Relaxed point defects in Li2TaNbO6 (R3)

Each is one defect in a periodic cell, named by the atoms that it adds and removes. Nearby atoms may have rearranged, and its site needn't be the most stable one. Unless it was free, the lattice is the bulk crystal's, which may come from another functional.

Zr in place of one Nb atom (Li16Nb7O48Ta8Zr, charge +1), loosely relaxed in r2SCAN:
80
Lattice="-5.1363 -8.8963 0 -10.2726 0 0 -5.1363 -2.9654 -9.2268" pbc="T T T"
Li -12.786 -7.425 -9.179
Li -7.733 -7.339 -9.212
Li -10.276 -2.974 -9.176
Ta -12.877 -10.389 -8.563
Ta -17.841 -10.192 -8.647
Ta -15.376 -5.955 -8.544
Ta -10.287 -5.911 -8.537
O -11.228 -10.608 -7.681
O -8.325 -8.717 -7.719
O -5.853 -4.421 -7.695
O -8.723 -2.853 -7.653
O -16.288 -10.517 -7.616
O -13.512 -8.854 -7.63
O -16.372 -7.25 -7.604
O -11.262 -7.292 -7.647
O -13.738 -6.118 -7.586
O -8.642 -6.1 -7.605
O -10.97 -4.393 -7.624
O -13.742 -2.5 -7.25
Li -10.226 -8.962 -7.062
Li -7.823 -4.482 -6.965
Li -15.377 -8.88 -6.896
Li -12.796 -4.494 -6.796
Nb -12.796 -7.454 -6.233
Nb -7.702 -7.408 -6.223
Zr -5.312 -3.145 -6.247
Nb -10.267 -2.963 -6.216
O -8.989 -10.577 -6.036
O -11.73 -8.859 -5.352
O -14.746 -10.329 -5.285
O -16.941 -8.726 -5.308
O -14.449 -7.655 -5.294
O -9.371 -7.707 -5.293
O -12.145 -5.938 -5.286
O -7.056 -5.844 -5.315
O -14.388 -4.437 -5.269
O -9.29 -4.326 -5.298
O -11.908 -3.231 -5.286
O -6.96 -3.097 -5.194
Li -12.867 -10.353 -4.556
Li -15.401 -5.985 -4.56
Li -10.273 -5.865 -4.64
Li -12.723 -1.515 -4.625
Ta -15.404 -8.896 -3.927
Ta -10.368 -8.765 -3.853
Ta -12.906 -4.479 -3.938
Ta -7.714 -4.411 -3.926
O -8.664 -9.153 -3.114
O -13.739 -9.102 -3.003
O -5.785 -7.375 -3.004
O -13.836 -5.821 -2.959
O -8.735 -5.844 -3.048
O -11.195 -4.665 -3.015
O -6.081 -4.651 -2.989
O -3.265 -2.939 -3.026
O -11.285 -1.342 -3.038
O -6.12 -1.344 -3.032
O -11.053 -7.364 -2.92
O -8.417 -2.952 -2.913
Li -7.692 -7.464 -2.356
Li -10.339 -2.946 -2.37
Li -12.938 -7.417 -2.31
Li -5.16 -2.971 -2.297
Nb -10.186 -5.838 -1.653
Nb -5.148 -5.924 -1.586
Nb -7.728 -1.491 -1.592
Nb -2.593 -1.511 -1.638
O -7.111 -8.82 -0.771
O -9.326 -7.263 -0.707
O -6.829 -6.138 -0.705
O -11.917 -6.03 -0.7
O -4.493 -4.372 -0.695
O -9.547 -4.347 -0.684
O -11.82 -2.822 -0.719
O -6.709 -2.819 -0.684
O -4.252 -1.689 -0.7
O -12.238 -8.825 -0.596
O -14.411 -7.27 -0.626
O -9.37 -1.623 -0.643
Li -5.257 -8.859 -0.089

Zr in place of one Nb atom (Li16Nb7O48Ta8Zr, charge +3), loosely relaxed in r2SCAN:
80
Lattice="-5.1363 -8.8963 0 -10.2726 0 0 -5.1363 -2.9654 -9.2268" pbc="T T T"
Li -12.804 -7.425 -9.16
Li -10.162 -3.03 -9.16
Ta -17.714 -10.36 -8.874
Ta -12.881 -10.356 -8.547
Ta -15.432 -5.997 -8.526
Ta -10.315 -5.943 -8.545
O -11.197 -10.555 -7.656
O -11.35 -7.265 -7.651
O -16.296 -10.563 -7.629
O -13.528 -8.848 -7.596
O -16.467 -7.322 -7.623
O -8.665 -6.33 -7.603
O -5.981 -4.494 -7.627
O -10.904 -4.422 -7.596
O -8.696 -2.84 -7.641
O -13.815 -6.102 -7.531
O -13.7 -2.68 -7.449
O -8.559 -9.266 -7.339
Li -10.484 -8.84 -7.042
Li -7.925 -4.552 -7.041
Li -15.415 -8.911 -6.91
Li -12.76 -4.501 -6.799
O -8.632 -10.457 -6.468
Zr -5.371 -3.149 -6.358
Nb -12.852 -7.416 -6.204
Nb -10.242 -2.939 -6.205
Nb -7.674 -7.371 -6.129
O -14.725 -10.313 -5.277
O -16.949 -8.766 -5.293
O -11.729 -8.805 -5.331
O -14.489 -7.617 -5.257
O -12.179 -5.898 -5.279
O -7.023 -5.864 -5.252
O -14.378 -4.256 -5.272
O -9.238 -4.333 -5.32
O -11.883 -3.195 -5.273
O -9.355 -7.723 -5.247
O -6.901 -3.076 -5.151
Li -10.302 -5.826 -4.686
Li -12.835 -10.295 -4.607
Li -15.351 -5.911 -4.527
Li -12.63 -1.5 -4.506
Ta -15.403 -8.884 -3.911
Ta -12.903 -4.427 -3.932
Ta -7.701 -4.387 -3.932
Ta -10.392 -8.739 -3.799
O -8.679 -9.131 -3.066
O -13.743 -9.111 -2.98
O -5.789 -7.38 -2.97
O -13.876 -5.772 -3.007
O -8.725 -5.817 -3.022
O -11.205 -4.652 -2.991
O -6.091 -4.645 -2.969
O -3.244 -2.891 -3.008
O -11.281 -1.327 -3.017
O -6.133 -1.344 -3.037
O -11.082 -7.331 -2.871
O -8.465 -2.959 -2.892
Li -12.996 -7.387 -2.51
Li -10.411 -2.955 -2.37
Li -7.681 -7.448 -2.336
Li -5.142 -2.955 -2.335
Nb -10.16 -5.82 -1.669
Nb -5.155 -5.917 -1.588
Nb -7.776 -1.576 -1.635
Nb -2.59 -1.462 -1.617
O -12.092 -8.868 -0.678
O -7.1 -8.784 -0.747
O -14.34 -7.27 -0.678
O -9.326 -7.238 -0.677
O -6.817 -6.119 -0.68
O -4.47 -4.399 -0.675
O -9.559 -4.335 -0.654
O -11.783 -2.789 -0.727
O -6.695 -2.831 -0.691
O -11.933 -5.954 -0.617
O -4.211 -1.719 -0.642
O -9.325 -1.595 -0.541
Li -5.216 -8.815 -0.225
Li -2.584 -4.272 -0.121

Zr in place of one Nb atom (Li16Nb7O48Ta8Zr, charge +2, atomic moments summing to 0.9 μB), loosely relaxed in r2SCAN:
80
Lattice="-5.1363 -8.8963 0 -10.2726 0 0 -5.1363 -2.9654 -9.2268" pbc="T T T"
Li -12.778 -7.415 -9.173
Li -7.749 -7.291 -9.202
Li -10.264 -2.974 -9.176
Ta -17.786 -10.133 -8.723
Ta -15.385 -5.984 -8.555
Ta -12.853 -10.385 -8.544
Ta -10.299 -5.899 -8.542
O -8.363 -8.785 -7.672
O -5.939 -4.474 -7.687
O -11.183 -10.594 -7.635
O -16.303 -10.525 -7.618
O -13.499 -8.861 -7.609
O -16.395 -7.282 -7.621
O -11.297 -7.262 -7.648
O -13.772 -6.121 -7.568
O -8.656 -6.142 -7.606
O -10.955 -4.385 -7.614
O -8.705 -2.842 -7.634
O -13.732 -2.617 -7.344
Li -10.282 -8.852 -7.143
Li -7.887 -4.522 -6.982
Li -15.38 -8.881 -6.883
Li -12.748 -4.582 -6.785
Zr -5.387 -3.216 -6.289
O -8.779 -10.782 -6.184
Nb -12.811 -7.454 -6.219
Nb -7.696 -7.409 -6.215
Nb -10.261 -2.946 -6.214
O -14.742 -10.314 -5.286
O -11.735 -8.842 -5.328
O -16.941 -8.733 -5.296
O -9.371 -7.752 -5.301
O -14.466 -7.636 -5.282
O -12.157 -5.921 -5.289
O -7.058 -5.843 -5.314
O -14.383 -4.381 -5.274
O -9.286 -4.318 -5.293
O -11.908 -3.204 -5.279
O -6.96 -3.088 -5.17
Li -10.281 -5.858 -4.67
Li -12.861 -10.331 -4.545
Li -15.399 -5.966 -4.546
Li -12.638 -1.473 -4.538
Ta -15.398 -8.882 -3.917
Ta -12.891 -4.463 -3.924
Ta -7.716 -4.394 -3.912
Ta -10.373 -8.753 -3.826
O -8.659 -9.152 -3.106
O -13.737 -9.102 -2.995
O -5.778 -7.368 -2.988
O -8.715 -5.855 -3.05
O -13.838 -5.806 -2.967
O -11.181 -4.655 -3.02
O -6.081 -4.65 -2.984
O -3.259 -2.923 -3.022
O -11.278 -1.325 -3.022
O -6.123 -1.336 -3.024
O -11.05 -7.343 -2.9
O -8.421 -2.949 -2.898
Li -7.666 -7.475 -2.357
Li -12.944 -7.417 -2.366
Li -10.347 -2.937 -2.384
Li -5.162 -2.957 -2.31
Nb -10.131 -5.836 -1.68
Nb -5.143 -5.909 -1.586
Nb -7.731 -1.475 -1.579
Nb -2.594 -1.5 -1.627
O -7.102 -8.81 -0.75
O -9.313 -7.243 -0.678
O -6.81 -6.137 -0.678
O -11.902 -5.964 -0.711
O -4.49 -4.365 -0.689
O -9.534 -4.345 -0.684
O -11.815 -2.822 -0.73
O -6.707 -2.811 -0.684
O -4.249 -1.678 -0.686
O -12.216 -8.802 -0.618
O -14.387 -7.258 -0.623
O -9.36 -1.61 -0.6
Li -5.23 -8.846 -0.169

Zr in place of one Nb atom (Li38Nb18O114Ta19Zr, charge -1), relaxed in r2SCAN:
190
Lattice="7.7044 10.379 4.6134 12.8407 -1.4827 -4.6134 -5.1363 11.8617 -4.6134" pbc="T T T"
Li 7.704 10.38 -9.201
O 7.001 8.922 -7.67
O 9.318 10.5 -7.67
O 6.792 11.718 -7.669
O 9.358 7.219 -7.635
O 4.138 10.527 -7.637
O 9.616 13.394 -7.637
Li 5.13 8.914 -6.939
Li 10.267 8.886 -6.932
Li 7.726 13.342 -6.936
Nb 10.281 5.937 -6.229
Nb 2.568 10.37 -6.229
Zr 7.704 10.379 -6.244
Nb 10.264 14.834 -6.229
O 11.159 1.294 -5.331
O 11.279 4.575 -5.318
O 8.608 5.731 -5.315
O 5.806 7.46 -5.297
O 10.971 7.454 -5.308
O 3.537 9.012 -5.307
O 8.764 8.956 -5.284
O 0.889 10.184 -5.32
O 5.94 10.171 -5.286
O 11.18 10.191 -5.301
O -1.89 11.928 -5.33
O 3.228 11.918 -5.313
O 8.407 12.01 -5.287
O 6.125 13.484 -5.296
O 11.276 13.487 -5.314
O 8.604 14.67 -5.309
O 10.945 16.377 -5.318
O 13.843 17.914 -5.33
Li 10.271 2.968 -4.592
Li 2.559 7.404 -4.59
Li 7.72 7.416 -4.599
Li 12.854 7.411 -4.59
Li 5.131 11.844 -4.597
Li 0.004 11.863 -4.592
Li 10.259 11.874 -4.61
Li 7.701 16.322 -4.59
Li 12.84 16.307 -4.592
Ta 7.727 13.313 -3.95
Ta 10.275 0.007 -3.936
Ta 7.706 4.452 -3.938
Ta 12.844 4.45 -3.942
Ta -0.001 8.892 -3.943
Ta 5.151 8.932 -3.95
Ta 10.233 8.892 -3.949
Ta -2.565 13.34 -3.936
Ta 2.57 13.342 -3.938
Ta 12.835 13.345 -3.938
Ta 10.268 17.796 -3.942
Ta 15.402 17.792 -3.936
O 9.6 1.536 -3.025
O 6.716 3.107 -3.025
O 11.853 3.109 -3.02
O 4.226 4.265 -3.019
O 9.359 4.264 -3.021
O 14.503 4.262 -3.024
O 1.898 5.974 -3.022
O 7.039 5.978 -3.019
O 12.178 5.969 -3.019
O 9.291 7.542 -2.99
O -0.995 7.55 -3.026
O 4.127 7.562 -3.029
O 14.422 7.554 -3.022
O 1.646 8.711 -3.017
O 6.786 8.712 -3
O 11.931 8.691 -3.027
O -0.666 10.422 -3.021
O 4.454 10.424 -2.991
O 9.607 10.418 -3.002
O 14.739 10.426 -3.022
O 1.578 12.004 -3.023
O 6.718 12.007 -3.003
O 11.849 12.004 -3.017
O -0.904 13.16 -3.023
O 4.223 13.157 -3.016
O 9.366 13.173 -2.989
O 14.495 13.161 -3.023
O 1.9 14.871 -3.025
O 7.054 14.885 -3.03
O 12.173 14.872 -3.023
O 4.146 16.448 -3.021
O 14.414 16.444 -3.025
O 9.287 16.459 -3.019
O 6.79 17.611 -3.02
O 11.925 17.608 -3.018
O 9.604 19.328 -3.026
Li 7.704 1.483 -2.336
Li 0.002 5.932 -2.338
Li 5.133 5.945 -2.345
Li 10.278 5.924 -2.329
Li 15.409 5.934 -2.337
Li 2.56 10.381 -2.329
Li 7.705 10.382 -2.322
Li 12.832 10.371 -2.345
Li 0 14.83 -2.336
Li 5.15 14.825 -2.346
Li 10.278 14.836 -2.329
Li 15.41 14.829 -2.336
Li 7.704 19.275 -2.338
Nb -0.003 2.965 -1.619
Nb 5.139 2.969 -1.621
Nb 10.28 2.961 -1.616
Nb 2.587 7.418 -1.633
Nb 7.706 7.412 -1.617
Nb 12.829 7.429 -1.632
Nb 17.98 7.413 -1.618
Nb -0.007 11.859 -1.616
Nb 5.133 11.863 -1.617
Nb 10.274 11.865 -1.617
Nb 15.406 11.863 -1.621
Nb 2.569 16.307 -1.621
Nb 7.698 16.293 -1.633
Nb 12.841 16.319 -1.616
Nb 5.136 20.762 -1.619
O 1.007 1.62 -0.706
O 6.141 1.619 -0.702
O 3.47 2.772 -0.711
O 8.603 2.77 -0.704
O 0.669 4.503 -0.702
O 5.806 4.509 -0.702
O 10.935 4.51 -0.702
O 3.576 6.063 -0.703
O 8.702 6.062 -0.69
O 13.846 6.076 -0.705
O 0.906 7.21 -0.706
O 6.035 7.216 -0.699
O 11.169 7.215 -0.698
O 16.311 7.223 -0.703
O 3.233 8.959 -0.697
O 8.369 8.955 -0.694
O 13.507 8.961 -0.702
O 18.639 8.959 -0.706
O 1.006 10.516 -0.702
O 6.139 10.516 -0.695
O 11.276 10.514 -0.698
O 16.407 10.516 -0.71
O 3.466 11.672 -0.692
O 8.604 11.665 -0.696
O 13.737 11.668 -0.703
O 0.666 13.403 -0.702
O 5.802 13.405 -0.698
O 10.944 13.402 -0.69
O 16.073 13.405 -0.702
O 3.57 14.959 -0.702
O 8.71 14.962 -0.697
O 13.843 14.962 -0.703
O 0.899 16.111 -0.703
O 6.03 16.111 -0.705
O 11.171 16.11 -0.703
O 3.235 17.848 -0.709
O 8.36 17.849 -0.704
O 6.133 19.41 -0.702
O 3.466 20.557 -0.707
Li 2.573 4.447 0.021
Li 7.705 4.445 0.023
Li 5.136 8.897 0.02
Li 10.273 8.896 0.02
Li 15.409 8.901 0.021
Li 2.565 13.346 0.023
Li 7.706 13.345 0.02
Li 12.844 13.347 0.023
Li 5.134 17.79 0.02
Ta 5.135 5.931 0.675
Ta 10.272 5.932 0.677
Ta 2.568 10.38 0.678
Ta 7.704 10.38 0.677
Ta 12.841 10.379 0.676
Ta 5.136 14.829 0.675
Ta 10.272 14.828 0.677
O 4.148 4.592 1.592
O 6.792 5.741 1.591
O 4.469 7.463 1.587
O 9.605 7.462 1.59
O 6.715 9.037 1.592
O 11.847 9.036 1.588
O 4.225 10.193 1.592
O 9.36 10.195 1.594
O 14.493 10.194 1.594
O 7.036 11.908 1.592
O 12.177 11.911 1.589
O 4.141 13.488 1.589
O 9.28 13.485 1.59
O 6.794 14.641 1.59
O 4.47 16.353 1.591
Li 7.705 7.411 2.275
Li 5.133 11.865 2.275
Li 10.276 11.866 2.275
